Relaxed point defects in PbGeS2 (P21/c)

Each is one defect in a periodic cell, named by the atoms that it adds and removes. Nearby atoms may have rearranged, and its site needn't be the most stable one. Unless it was free, the lattice is the bulk crystal's, which may come from another functional.

One S vacancy (Ge16Pb16S31, charge +2), relaxed in r2SCAN+rVV10:
63
Lattice="7.7882 -8.7453 0.2567 -7.7882 -8.7453 -0.2567 7.5936 0 -10.8925" pbc="T T T"
Pb 4.658 -8.501 -9.753
Pb 4.867 -3.706 -9.79
Pb 4.82 -12.692 -9.741
Ge 0.849 -7.987 -9.619
S 2.73 -10.783 -9.487
Pb 12.714 -8.207 -9.506
S 2.757 -6.537 -9.464
Ge 8.591 -3.522 -9.417
Ge 8.626 -12.424 -9.347
Ge 8.886 -8.532 -9.301
S 6.86 -15.041 -9.222
S 6.79 -10.862 -9.211
S 10.421 -10.669 -9.191
S 10.398 -6.694 -9.222
S 6.837 -1.897 -9.211
S 0.726 -8.52 -7.263
Ge -1.102 -10.132 -7.06
S 4.904 -8.651 -7.088
S 4.826 -17.384 -7.022
S 4.78 -13.098 -7.031
S 8.555 -12.943 -7.005
S 8.427 -8.629 -6.99
S 4.876 -4.197 -6.997
S 8.58 -4.114 -7.046
Ge 6.699 -14.572 -6.853
Pb 2.653 -14.859 -6.768
Ge 6.645 -10.296 -6.845
Pb 2.673 -10.385 -6.697
Pb 2.745 -6.044 -6.735
Pb 10.465 -10.41 -6.355
Ge 6.746 -5.395 -6.188
Pb -2.861 -7.026 -4.451
Pb 4.933 -11.483 -4.184
Ge 0.981 -11.578 -4.076
Ge 0.903 -7.256 -4.073
Pb 4.883 -7.118 -4.144
Pb 4.854 -2.565 -4.111
S -0.921 -13.173 -4.035
Ge 0.914 -2.948 -4.037
S 2.756 -13.189 -3.899
S -0.897 -8.895 -3.91
S 2.775 -8.825 -3.936
S -0.897 -4.571 -3.851
S 2.79 -4.433 -3.859
S 2.727 -0.025 -3.936
Ge 8.635 -7.293 -3.822
S 6.861 -8.953 -3.639
S 0.733 -15.479 -1.73
S 0.781 -11.125 -1.733
S -2.902 -10.97 -1.676
S 0.776 -6.772 -1.701
S -2.896 -6.654 -1.72
S 0.772 -2.407 -1.677
Ge -1.045 -13.881 -1.595
Ge -1.012 -9.446 -1.552
Pb -5.094 -9.235 -1.49
S 4.906 -6.637 -1.458
Ge -1.041 -5.164 -1.527
S 4.901 -11.052 -1.422
Ge 6.758 -9.5 -1.285
Pb 2.772 -9.268 -1.251
Pb 2.746 -13.638 -1.186
Pb 2.724 -4.906 -1.163

One S vacancy (Ge16Pb16S31, charge -2), loosely relaxed in r2SCAN+rVV10:
63
Lattice="7.7882 -8.7453 0.2567 -7.7882 -8.7453 -0.2567 7.5936 0 -10.8925" pbc="T T T"
Pb 4.835 -12.582 -9.78
Ge 0.8 -7.904 -9.642
Pb 4.891 -4.052 -9.56
S 2.595 -10.929 -9.505
Ge 8.502 -8.247 -9.522
Pb 12.56 -8.245 -9.491
Pb 5.754 -7.386 -9.518
S 2.551 -6.366 -9.459
Ge 8.536 -3.698 -9.377
Ge 8.608 -12.505 -9.338
S 10.361 -6.584 -9.275
S 6.704 -15.101 -9.182
S 10.506 -11.019 -9.191
S 6.8 -10.772 -9.224
S 6.765 -2.031 -9.188
S 0.686 -8.568 -7.3
S 8.491 -8.709 -7.152
S 4.836 -8.646 -7.182
Ge -1.12 -10.207 -7.106
S 8.375 -4.294 -7.071
S 4.714 -13.091 -7.046
S 8.408 -12.955 -6.971
Ge 6.537 -5.915 -7.049
Ge 6.642 -10.234 -6.894
S 4.75 -4.297 -6.863
Pb 2.537 -14.884 -6.834
Ge 6.582 -14.571 -6.832
Pb 2.698 -10.386 -6.818
S 12.571 -8.722 -6.77
Pb 2.593 -6.094 -6.747
Pb 10.427 -10.515 -6.483
Pb -2.873 -7.034 -4.453
Pb 5.005 -7.014 -4.274
Pb 4.919 -11.397 -4.157
Ge 0.935 -11.649 -4.053
Ge 0.963 -7.299 -4.063
Pb 4.948 -2.638 -4.13
S -4.982 -8.8 -4.047
Ge 0.988 -2.859 -4.014
S -0.9 -13.268 -3.851
S 2.776 -13.186 -3.89
S -0.886 -8.875 -3.876
S 2.815 -8.802 -3.893
S -0.839 -4.489 -3.923
Ge 8.724 -7.312 -3.772
S 2.815 -4.402 -3.832
S 6.899 -8.929 -3.6
S -2.844 -6.565 -1.755
S 0.791 -15.48 -1.677
S 0.804 -11.122 -1.7
S 0.816 -6.744 -1.71
S 0.848 -2.33 -1.656
S -2.852 -10.936 -1.635
Ge -0.993 -5.024 -1.592
Ge -1.02 -13.851 -1.507
Ge -0.995 -9.424 -1.482
S 4.937 -6.622 -1.457
S 4.953 -11.111 -1.424
Ge 6.76 -9.532 -1.244
Pb -4.943 -9.167 -1.229
Pb 2.775 -13.591 -1.142
Pb 2.769 -4.919 -1.113
Pb 2.706 -9.268 -1.032

One S vacancy (Ge16Pb16S31, charge +1, atomic moments summing to 0.4 μB), relaxed in r2SCAN+rVV10:
63
Lattice="7.7882 -8.7453 0.2567 -7.7882 -8.7453 -0.2567 7.5936 0 -10.8925" pbc="T T T"
Pb 4.807 -12.646 -9.768
Pb 5.218 -7.954 -9.805
Pb 4.854 -3.769 -9.724
Ge 0.939 -7.952 -9.615
S 2.629 -10.922 -9.514
Pb 12.695 -8.23 -9.51
S 2.813 -6.435 -9.465
Ge 8.604 -12.373 -9.358
Ge 8.526 -3.618 -9.396
Ge 8.76 -8.398 -9.313
S 6.872 -15.082 -9.234
S 6.754 -10.79 -9.216
S 10.411 -10.69 -9.192
S 10.383 -6.648 -9.23
S 6.818 -1.908 -9.202
S 0.758 -8.506 -7.273
Ge -1.083 -10.127 -7.082
S 4.828 -8.647 -7.123
S 4.826 -17.384 -7.021
S 4.782 -13.1 -7.049
S 8.525 -12.913 -7.015
S 8.404 -8.589 -6.992
S 4.878 -4.19 -6.955
S 8.533 -4.155 -7.002
Ge 6.7 -14.567 -6.875
Ge 6.591 -10.227 -6.853
Pb 2.648 -14.856 -6.772
Pb 2.701 -10.39 -6.785
Pb 2.726 -6.019 -6.749
Pb 10.427 -10.376 -6.379
Ge 6.729 -5.461 -6.201
Pb -2.887 -7.057 -4.47
Pb 4.93 -11.498 -4.192
Pb 4.881 -7.162 -4.171
S -0.931 -13.216 -4.051
Ge 0.964 -11.601 -4.106
Ge 0.897 -7.289 -4.055
Pb 4.828 -2.602 -4.138
Ge 0.915 -2.947 -4.025
S 2.749 -13.201 -3.905
S -0.923 -8.916 -3.902
S 2.767 -8.866 -3.928
S -0.888 -4.581 -3.874
S 2.772 -4.46 -3.851
S 2.742 -0.06 -3.863
Ge 8.667 -7.33 -3.795
S 6.867 -8.977 -3.627
S 0.74 -15.504 -1.711
S 0.764 -11.135 -1.745
S -2.875 -11.037 -1.701
S 0.765 -6.791 -1.691
S -2.92 -6.64 -1.741
S 0.789 -2.407 -1.667
Ge -1.052 -13.911 -1.602
Ge -1.034 -9.493 -1.555
S 4.895 -6.663 -1.459
Ge -1.052 -5.152 -1.532
S 4.902 -11.072 -1.436
Ge 6.769 -9.535 -1.273
Pb -4.995 -9.279 -1.298
Pb 2.725 -13.621 -1.167
Pb 2.775 -9.297 -1.218
Pb 2.714 -4.926 -1.139

One S vacancy (Ge16Pb16S31, charge -1, atomic moments summing to 0.5 μB), relaxed in r2SCAN+rVV10:
63
Lattice="7.7882 -8.7453 0.2567 -7.7882 -8.7453 -0.2567 7.5936 0 -10.8925" pbc="T T T"
Pb 4.844 -12.604 -9.776
Ge 0.86 -7.942 -9.625
Pb 5.485 -7.592 -9.609
Pb 4.848 -3.982 -9.582
S 2.605 -10.946 -9.509
Pb 12.617 -8.262 -9.48
Ge 8.58 -8.198 -9.389
S 2.683 -6.412 -9.441
Ge 8.525 -3.691 -9.415
Ge 8.615 -12.42 -9.343
S 6.785 -15.108 -9.188
S 10.48 -10.88 -9.188
S 6.793 -10.762 -9.217
S 10.387 -6.603 -9.241
S 6.772 -2.008 -9.192
S 0.719 -8.564 -7.288
Ge -1.1 -10.197 -7.099
S 4.789 -8.698 -7.137
S 8.459 -8.65 -7.052
Ge 6.495 -5.962 -7.138
S 8.338 -4.342 -7.117
S 4.744 -13.098 -7.049
S 8.452 -12.94 -6.991
Ge 6.62 -10.242 -6.87
S 4.763 -4.296 -6.893
Pb 2.549 -14.851 -6.785
Ge 6.628 -14.571 -6.84
Pb 2.662 -10.455 -6.822
S 12.602 -8.695 -6.751
Pb 2.615 -6.069 -6.722
Pb 10.443 -10.471 -6.455
Pb -2.872 -7.039 -4.442
Pb 4.917 -11.404 -4.172
Pb 5.003 -7.015 -4.248
Ge 0.917 -11.649 -4.054
S -4.983 -8.802 -4.06
Ge 0.938 -7.28 -4.052
Pb 4.947 -2.66 -4.129
Ge 0.969 -2.865 -4.018
S -0.897 -13.283 -3.857
S 2.769 -13.173 -3.886
S -0.895 -8.876 -3.879
S 2.81 -8.794 -3.905
S -0.856 -4.489 -3.911
Ge 8.73 -7.305 -3.772
S 2.801 -4.412 -3.836
S 6.906 -8.924 -3.606
S 0.798 -15.488 -1.674
S 0.803 -11.103 -1.7
S 0.795 -6.737 -1.698
S -2.856 -6.56 -1.724
S 0.833 -2.337 -1.66
S -2.852 -10.97 -1.646
Ge -0.997 -5.027 -1.571
Ge -1.018 -13.864 -1.517
Ge -1.014 -9.442 -1.5
S 4.921 -6.638 -1.455
S 4.923 -11.051 -1.436
Ge 6.774 -9.503 -1.257
Pb -4.945 -9.196 -1.258
Pb 2.77 -9.249 -1.161
Pb 2.756 -13.591 -1.14
Pb 2.759 -4.912 -1.126

One Pb vacancy (Ge16Pb15S32, charge -2), relaxed in r2SCAN+rVV10:
63
Lattice="7.7882 -8.7453 0.2567 -7.7882 -8.7453 -0.2567 7.5936 0 -10.8925" pbc="T T T"
Pb 4.861 -12.545 -9.748
Ge 0.835 -7.936 -9.665
Pb 4.858 -3.961 -9.721
S 2.683 -6.53 -9.56
S 2.672 -10.878 -9.46
Pb 12.614 -8.21 -9.494
Ge 8.565 -12.389 -9.36
Ge 8.509 -7.927 -9.378
Ge 8.63 -3.711 -9.342
S 6.755 -15.082 -9.197
S 10.476 -10.909 -9.202
S 6.811 -10.703 -9.213
S 10.489 -6.453 -9.198
S 6.759 -6.367 -9.174
S 6.807 -2.059 -9.222
S 0.689 -8.577 -7.314
Ge -1.098 -10.234 -7.138
S 4.809 -13.026 -7.007
S 8.49 -12.981 -7.015
S 4.835 -8.663 -6.981
S 8.496 -8.549 -7.023
S 4.808 -4.323 -7.009
S 8.513 -4.198 -6.985
Ge 6.639 -10.153 -6.854
Pb 2.708 -6.145 -6.908
Ge 6.689 -5.874 -6.898
Ge 6.662 -14.559 -6.838
Pb 2.726 -10.382 -6.771
S 12.6 -8.729 -6.783
Pb 2.666 -14.792 -6.731
Pb 10.42 -10.442 -6.502
Pb -2.873 -7.045 -4.429
Pb 4.942 -7.121 -4.308
Pb 4.937 -11.408 -4.183
Pb 4.919 -2.667 -4.164
S -5 -8.799 -4.071
Ge 0.924 -7.286 -4.069
Ge 0.92 -11.639 -4.046
Ge 0.931 -2.893 -4.022
S -0.906 -13.262 -3.871
S 2.779 -13.161 -3.866
S -0.902 -8.896 -3.879
S -0.891 -4.518 -3.859
S 2.781 -4.422 -3.866
S 2.765 -8.809 -3.841
Ge 8.729 -7.297 -3.789
S 6.91 -8.914 -3.603
S 0.777 -15.486 -1.689
S 0.774 -11.103 -1.686
S -2.879 -10.985 -1.694
S 0.788 -6.739 -1.696
S -2.89 -6.646 -1.732
S 0.814 -2.333 -1.666
Ge -1.045 -13.853 -1.53
Ge -1.037 -9.423 -1.485
S 4.905 -6.626 -1.473
Ge -1.044 -5.14 -1.513
S 4.902 -10.985 -1.444
Ge 6.773 -9.478 -1.251
Pb -4.963 -9.203 -1.247
Pb 2.747 -13.65 -1.104
Pb 2.731 -9.256 -1.115
Pb 2.766 -4.875 -1.149

One Ge vacancy (Ge15Pb16S32, charge -2), relaxed in r2SCAN+rVV10:
63
Lattice="7.7882 -8.7453 0.2567 -7.7882 -8.7453 -0.2567 7.5936 0 -10.8925" pbc="T T T"
Pb 4.835 -12.685 -9.702
Pb 4.813 -8.145 -9.732
Pb 4.881 -3.912 -9.698
S 2.908 -6.285 -9.568
Pb 12.797 -8.174 -9.468
S 2.664 -10.763 -9.418
Ge 8.632 -8.026 -9.359
Ge 8.611 -3.5 -9.354
S 6.759 -14.965 -9.282
Ge 8.62 -12.479 -9.338
S 10.493 -10.921 -9.209
S 6.816 -10.816 -9.21
S 10.481 -6.523 -9.19
S 6.866 -6.375 -9.179
S 6.864 -1.877 -9.1
S 4.814 -17.392 -6.994
Ge 6.646 -14.649 -6.974
S 4.77 -13.055 -6.978
S 8.49 -12.996 -7.004
Ge -1.055 -10.133 -6.996
S 4.842 -8.694 -7.013
S 0.701 -8.565 -6.976
S 8.499 -8.643 -7.016
S 4.859 -4.334 -6.968
S 8.512 -4.181 -7.007
Ge 6.671 -10.255 -6.871
Pb 2.646 -6.175 -6.948
Ge 6.718 -5.814 -6.822
Pb 2.655 -14.799 -6.728
Pb 2.609 -10.402 -6.692
Pb 10.492 -10.463 -6.516
Pb -2.848 -7.055 -4.473
Pb 4.91 -11.45 -4.206
Ge 0.911 -7.385 -4.176
Pb 4.887 -7.053 -4.226
Pb 4.919 -2.677 -4.195
S -5.02 -8.792 -4.109
Ge 0.925 -2.946 -4.069
Ge 0.912 -11.648 -4.04
S -0.912 -13.267 -3.874
S 2.754 -13.183 -3.87
S -0.896 -4.552 -3.885
S 2.768 -4.451 -3.851
S -0.935 -8.937 -3.83
S 2.8 -8.844 -3.836
Ge 8.688 -7.288 -3.795
S 6.863 -8.909 -3.644
S 0.751 -15.515 -1.696
S 0.774 -11.096 -1.677
S -2.918 -10.968 -1.696
S 0.775 -6.772 -1.687
S -2.898 -6.642 -1.743
S 0.774 -2.364 -1.708
Ge -1.049 -13.874 -1.522
S 4.895 -11.024 -1.461
Ge -1.041 -9.466 -1.483
S 4.879 -6.633 -1.471
Ge -1.011 -5.144 -1.533
Pb -5.049 -9.231 -1.362
Ge 6.734 -9.494 -1.299
Pb 2.713 -13.656 -1.105
Pb 2.756 -9.255 -1.099
Pb 2.699 -4.901 -1.123

One Ge vacancy (Ge15Pb16S32, charge -1, atomic moments summing to 0.7 μB), loosely relaxed in r2SCAN+rVV10:
63
Lattice="7.7882 -8.7453 0.2567 -7.7882 -8.7453 -0.2567 7.5936 0 -10.8925" pbc="T T T"
Pb 4.831 -3.946 -9.752
Pb 4.871 -12.661 -9.721
Pb 4.837 -8.175 -9.748
S 2.891 -6.356 -9.562
Pb 12.764 -8.139 -9.536
Ge 8.612 -12.418 -9.363
S 2.694 -10.804 -9.421
Ge 8.657 -3.544 -9.365
Ge 8.644 -8.016 -9.32
S 6.845 -1.948 -9.269
S 6.748 -15.004 -9.245
S 10.503 -10.903 -9.173
S 6.815 -10.775 -9.18
S 6.866 -6.381 -9.161
S 10.483 -6.492 -9.149
Ge -1.05 -10.089 -7.267
S 0.659 -8.639 -7.11
Ge 6.636 -14.615 -6.955
S 4.766 -13.012 -6.978
S 8.495 -12.989 -7.032
S 4.823 -8.681 -6.997
S 8.503 -8.605 -6.978
S 4.843 -4.29 -7.009
S 8.468 -4.115 -7.004
Pb 2.67 -6.146 -6.949
Ge 6.671 -10.224 -6.836
Ge 6.692 -5.79 -6.826
Pb 2.64 -14.74 -6.687
Pb 2.629 -10.42 -6.675
S 12.628 -8.719 -6.741
Pb 10.444 -10.476 -6.461
Pb -2.839 -7.079 -4.457
Pb 4.92 -11.471 -4.197
Pb 4.891 -7.077 -4.218
Pb 4.917 -2.681 -4.153
S -5.005 -8.795 -4.08
Ge 0.924 -7.318 -4.072
Ge 0.932 -2.942 -4.076
Ge 0.907 -11.669 -4.01
S 2.75 -13.201 -3.865
S -0.882 -4.548 -3.88
S 2.795 -4.446 -3.863
S -0.919 -13.287 -3.843
S -0.897 -8.93 -3.842
S 2.778 -8.833 -3.838
Ge 8.698 -7.298 -3.764
S 6.877 -8.925 -3.626
S 0.744 -15.526 -1.658
S 0.769 -11.126 -1.666
S -2.917 -10.968 -1.689
S 0.79 -6.744 -1.697
S -2.88 -6.631 -1.744
S 0.78 -2.361 -1.726
Ge -1.056 -13.887 -1.5
S 4.883 -11.036 -1.454
Ge -1.034 -9.472 -1.491
S 4.869 -6.65 -1.458
Ge -1.01 -5.121 -1.53
Ge 6.732 -9.52 -1.299
Pb -5.075 -9.229 -1.321
Pb 2.71 -13.678 -1.096
Pb 2.748 -9.278 -1.091
Pb 2.729 -4.881 -1.127

One interstitial S atom (Ge16Pb16S33, charge -2), loosely relaxed in r2SCAN+rVV10:
65
Lattice="7.7882 -8.7453 0.2567 -7.7882 -8.7453 -0.2567 7.5936 0 -10.8925" pbc="T T T"
S 0.156 -9.39 -10.806
Pb 4.877 -8.157 -9.793
Pb 4.831 -12.616 -9.722
Pb 4.87 -4.025 -9.695
S 3.007 -6.135 -9.559
Ge 8.438 -3.007 -9.579
Ge 8.633 -12.428 -9.394
S 2.798 -10.739 -9.354
Ge 8.688 -8.055 -9.436
S 6.831 -10.782 -9.26
Pb 12.888 -8.516 -9.336
S 10.575 -6.617 -9.259
S 10.509 -10.955 -9.228
Ge 0.976 -7.908 -9.166
S 6.917 -6.397 -9.221
S 6.849 -15.164 -9.122
S 6.505 -2.134 -8.456
S 4.81 -8.694 -7.07
S 8.549 -8.638 -7.099
S 8.555 -4.236 -7.118
S 4.851 -13.053 -7.004
S 8.53 -12.977 -7.038
Ge 6.685 -10.2 -6.871
S 4.82 -4.454 -6.929
S 4.795 -17.372 -6.839
Pb 2.652 -14.813 -6.813
Ge 6.697 -14.552 -6.795
S 0.594 -8.751 -6.835
Pb 2.73 -6.14 -6.814
Ge 6.807 -5.843 -6.848
Pb 2.66 -10.523 -6.647
Pb 10.488 -10.468 -6.489
Ge -1.242 -10.195 -6.506
Pb -2.885 -6.991 -4.456
Pb 4.935 -7.081 -4.29
Ge 0.967 -3.072 -4.299
Pb 4.924 -11.412 -4.156
Ge 0.845 -11.631 -4.069
S 6.946 -8.898 -4.1
Pb 4.809 -2.756 -4.059
S 2.738 -13.128 -3.954
Ge 0.897 -7.347 -4.029
Ge 8.702 -7.237 -3.992
S -0.895 -4.574 -3.97
S -0.949 -13.278 -3.88
S 2.731 -4.634 -3.895
S 2.791 -8.854 -3.845
S -0.988 -8.89 -3.749
S 10.543 -8.729 -3.729
S 0.861 -2.374 -2.061
S 0.763 -15.521 -1.868
S 0.779 -11.107 -1.698
S -2.873 -6.523 -1.725
S -2.87 -11.078 -1.59
Ge 6.849 -9.459 -1.615
S 0.766 -6.79 -1.646
Ge -0.971 -5.049 -1.582
Ge -1.038 -13.928 -1.547
Pb -5.052 -9.188 -1.489
S 4.913 -6.711 -1.508
S 4.921 -11.104 -1.439
Ge -1.043 -9.542 -1.42
Pb 2.709 -13.577 -1.226
Pb 2.829 -9.291 -1.118
Pb 2.745 -4.985 -1.114

One interstitial S atom (Ge16Pb16S33, charge -1, atomic moments summing to 0.6 μB), loosely relaxed in r2SCAN+rVV10:
65
Lattice="7.7882 -8.7453 0.2567 -7.7882 -8.7453 -0.2567 7.5936 0 -10.8925" pbc="T T T"
S 0.359 -9.255 -10.695
Pb 4.913 -8.289 -9.759
Pb 4.855 -12.633 -9.731
Pb 4.751 -4.11 -9.664
S 2.786 -6.469 -9.466
Ge 8.507 -3.13 -9.535
Ge 8.627 -12.416 -9.384
Pb 12.822 -8.458 -9.424
Ge 8.683 -8.066 -9.426
S 2.864 -10.78 -9.349
S 10.569 -6.606 -9.268
S 10.5 -10.952 -9.215
S 6.84 -10.784 -9.23
S 6.905 -6.412 -9.238
S 6.756 -15.07 -9.118
Ge 0.81 -7.746 -9.144
S 6.43 -2.211 -8.678
S 8.545 -4.205 -7.17
S 8.554 -8.628 -7.08
S 4.836 -13.021 -6.986
S 8.534 -12.975 -7.015
S 0.62 -8.746 -7.012
S 4.854 -8.7 -7.032
S 4.803 -17.38 -6.934
Ge 6.798 -5.861 -6.882
S 4.778 -4.51 -6.938
Pb 2.654 -14.8 -6.828
Ge 6.714 -10.214 -6.84
Ge 6.673 -14.503 -6.743
Pb 2.729 -10.53 -6.673
Ge -1.268 -10.236 -6.712
Pb 2.655 -6.151 -6.642
Pb 10.483 -10.458 -6.471
Pb -2.861 -7.004 -4.447
Pb 4.951 -7.061 -4.234
Ge 0.955 -3.007 -4.225
Ge 0.885 -11.628 -4.078
Pb 4.929 -11.41 -4.134
Pb 4.854 -2.74 -4.093
S 6.94 -8.898 -3.982
Ge 0.903 -7.327 -3.999
Ge 8.714 -7.229 -3.98
S -0.917 -13.275 -3.922
S 2.762 -13.146 -3.938
S 2.794 -8.83 -3.856
S -0.883 -4.553 -3.938
S 2.744 -4.565 -3.883
S -0.953 -8.915 -3.807
S 10.558 -8.73 -3.769
S 0.851 -2.324 -1.969
S 0.779 -15.504 -1.873
S 0.796 -11.125 -1.708
S 0.771 -6.783 -1.652
S -2.866 -6.549 -1.707
Ge -1.016 -13.886 -1.582
S -2.852 -11.094 -1.631
Ge 6.816 -9.421 -1.557
Ge -0.985 -5.052 -1.556
Ge -1.033 -9.549 -1.474
Pb -4.983 -9.157 -1.525
S 4.919 -6.671 -1.486
S 4.926 -11.095 -1.429
Pb 2.725 -13.594 -1.241
Pb 2.816 -9.299 -1.141
Pb 2.747 -4.951 -1.117

One interstitial Pb atom (Ge16Pb17S32, charge +4), loosely relaxed in r2SCAN+rVV10:
65
Lattice="7.7882 -8.7453 0.2567 -7.7882 -8.7453 -0.2567 7.5936 0 -10.8925" pbc="T T T"
Ge 8.508 -14.357 -10.06
Pb 4.972 -8.314 -9.911
Pb 4.785 -12.764 -9.728
Pb 0.827 -8.874 -9.689
Pb 4.859 -4.144 -9.673
Pb 12.547 -8.391 -9.559
S 2.664 -10.975 -9.369
S 2.602 -6.508 -9.449
Ge 8.675 -8.029 -9.332
Ge 8.6 -3.827 -9.293
S 10.473 -11.001 -9.231
S 6.788 -10.807 -9.184
S 6.866 -6.458 -9.186
S 10.511 -6.538 -9.187
S 6.738 -2.208 -9.08
S 6.718 -15.211 -9.027
Ge 8.587 -12.144 -9.017
S 4.777 -8.7 -7.128
S 4.855 -13.036 -6.971
Ge -1.177 -10.344 -6.958
S 0.647 -8.797 -7.03
S 4.797 -4.507 -6.961
S 8.486 -4.323 -6.952
S 8.506 -12.929 -6.883
S 8.534 -8.718 -6.898
Ge 6.56 -10.212 -6.773
S 12.642 -8.719 -6.828
Ge 6.691 -5.973 -6.801
Pb 2.767 -14.805 -6.73
Ge 6.665 -14.518 -6.628
Pb 2.681 -10.546 -6.585
Pb 2.635 -6.208 -6.599
Pb 10.603 -10.516 -6.39
Ge 8.617 -7.641 -4.527
Pb -2.851 -7.11 -4.425
Pb 4.954 -2.835 -4.177
Pb 4.994 -11.421 -4.15
Pb 4.928 -7.054 -4.076
S 2.753 -0.135 -4.065
Ge 0.899 -11.645 -4.013
Ge 0.883 -7.354 -4.004
Ge 0.942 -3.002 -4.037
S 2.781 -13.178 -3.935
S 2.789 -8.844 -3.887
S -0.89 -4.604 -3.882
S 2.765 -4.568 -3.879
S -0.831 -13.369 -3.84
S -0.937 -8.992 -3.837
S 6.879 -8.97 -3.634
S -2.929 -11.07 -1.695
Pb -4.978 -9.281 -1.667
S -2.891 -6.667 -1.704
S 0.836 -2.458 -1.685
S 0.765 -11.139 -1.642
S 0.759 -6.861 -1.639
Ge -1.187 -13.632 -1.529
Ge -1.061 -9.55 -1.532
Ge -0.992 -5.182 -1.532
Pb 3.086 -13.347 -1.351
S 4.992 -10.96 -1.392
S 4.947 -6.628 -1.379
S 0.799 -15.113 -1.253
Ge 6.888 -9.534 -1.271
Pb 2.747 -9.242 -1.222
Pb 2.706 -4.955 -1.154

One interstitial Pb atom (Ge16Pb17S32, charge +2), loosely relaxed in r2SCAN+rVV10:
65
Lattice="7.7882 -8.7453 0.2567 -7.7882 -8.7453 -0.2567 7.5936 0 -10.8925" pbc="T T T"
Pb 4.899 -12.544 -9.681
Pb 4.805 -3.886 -9.734
Ge 0.696 -8.04 -9.634
Pb 12.641 -8.252 -9.47
Ge 8.616 -12.338 -9.36
S 2.751 -10.813 -9.42
Pb 4.281 -8.514 -9.419
S 2.538 -6.505 -9.415
S 6.762 -15.113 -9.196
S 10.46 -10.818 -9.206
S 6.862 -10.634 -9.187
Ge 8.57 -3.81 -9.216
S 6.817 -2.114 -9.233
Ge 8.785 -7.729 -9.061
S 10.633 -6.342 -9.09
S 6.993 -6.025 -8.921
S 0.64 -8.631 -7.281
S 0.807 -12.845 -7.078
Ge -1.137 -10.288 -7.141
S 4.878 -12.956 -6.972
S 8.482 -12.916 -7.016
S 4.765 -4.315 -6.978
S 4.854 -8.621 -6.863
S 8.548 -8.466 -6.856
Ge 6.687 -14.54 -6.831
Ge 6.73 -10.143 -6.821
S 12.617 -8.723 -6.774
Pb 2.602 -6.031 -6.66
Pb 2.78 -14.721 -6.589
Pb 2.59 -10.449 -6.649
Ge 6.704 -5.715 -6.611
Pb 10.469 -10.424 -6.473
Pb -2.802 -7.147 -4.473
Pb 4.896 -2.859 -4.354
Pb 4.894 -11.378 -4.192
S -4.96 -8.837 -4.154
Ge 0.886 -7.415 -4.198
Ge 1.003 -11.895 -4.128
S -0.86 -9.108 -4.091
Pb 4.897 -7.051 -4.107
Ge 0.94 -2.833 -4.079
S -0.905 -4.433 -3.999
S -0.889 -13.408 -3.889
S 2.724 -8.837 -3.858
S 2.718 -4.475 -3.891
S 2.884 -13.325 -3.838
Ge 8.723 -7.3 -3.773
S 6.882 -8.907 -3.601
Ge -1.003 -10.014 -1.956
S 0.763 -6.607 -1.88
S 0.852 -11.369 -1.755
S -2.926 -11.235 -1.799
S -2.792 -6.615 -1.759
Ge -1.042 -4.887 -1.695
S 0.788 -2.371 -1.7
S 0.791 -15.583 -1.649
Ge -1.024 -13.932 -1.503
Pb -5.03 -9.276 -1.478
S 4.878 -11.01 -1.433
S 4.864 -6.677 -1.384
Ge 6.76 -9.47 -1.256
Pb 2.738 -13.738 -1.091
Pb 2.755 -9.318 -1.146
Pb 2.804 -4.831 -1.148
Pb -0.81 -7.981 -0.192

One interstitial Pb atom (Ge16Pb17S32, charge +3, atomic moments summing to 0.6 μB), loosely relaxed in r2SCAN+rVV10:
65
Lattice="7.7882 -8.7453 0.2567 -7.7882 -8.7453 -0.2567 7.5936 0 -10.8925" pbc="T T T"
Ge 8.506 -14.36 -10.196
Pb 4.92 -8.317 -9.789
Pb 4.83 -12.676 -9.742
Pb 0.785 -8.817 -9.68
Pb 4.825 -4.104 -9.681
Pb 12.511 -8.411 -9.51
S 2.631 -6.536 -9.475
S 2.671 -10.949 -9.371
Ge 8.661 -8.016 -9.297
Ge 8.612 -3.816 -9.283
S 10.541 -10.878 -9.195
S 6.717 -10.636 -9.159
S 10.507 -6.528 -9.182
S 6.853 -6.44 -9.165
S 6.695 -15.222 -9.07
Ge 8.575 -12.036 -9.139
S 6.744 -2.216 -9.071
S 4.862 -13.025 -6.988
S 8.485 -12.906 -6.968
S 0.645 -8.792 -7.018
S 4.748 -8.646 -7.027
S 4.789 -4.485 -6.963
Ge -1.169 -10.354 -6.945
S 8.505 -4.311 -6.942
Ge 6.564 -10.167 -6.754
S 8.534 -8.666 -6.85
S 12.642 -8.744 -6.781
Ge 6.687 -5.953 -6.792
Pb 2.783 -14.804 -6.734
Ge 6.686 -14.511 -6.699
Pb 2.599 -6.17 -6.668
Pb 2.677 -10.538 -6.588
Pb 10.569 -10.527 -6.383
Ge 8.649 -7.624 -4.41
Pb -2.824 -7.133 -4.447
Pb 5.003 -11.445 -4.158
Pb 4.943 -2.825 -4.159
Pb 4.909 -7.069 -4.099
S 2.785 -13.192 -3.959
Ge 0.902 -11.658 -4.003
Ge 0.897 -7.367 -4.004
Ge 0.938 -3.023 -4.043
S 2.774 -0.154 -4.028
S -0.841 -13.366 -3.855
S 2.79 -8.867 -3.873
S -0.884 -4.625 -3.876
S 2.768 -4.578 -3.868
S -0.917 -9.012 -3.843
S 6.873 -8.987 -3.625
S -2.906 -11.085 -1.678
S -2.874 -6.702 -1.72
S 0.833 -2.462 -1.685
S 0.778 -11.171 -1.63
Pb -4.967 -9.294 -1.624
S 0.773 -6.856 -1.634
Ge -1.125 -13.755 -1.547
Ge -1.046 -9.54 -1.513
Ge -0.994 -5.201 -1.522
S 0.818 -15.29 -1.418
Pb 3.06 -13.439 -1.379
S 4.969 -11.01 -1.401
S 4.939 -6.661 -1.385
Ge 6.861 -9.56 -1.269
Pb 2.752 -9.279 -1.202
Pb 2.724 -4.957 -1.144
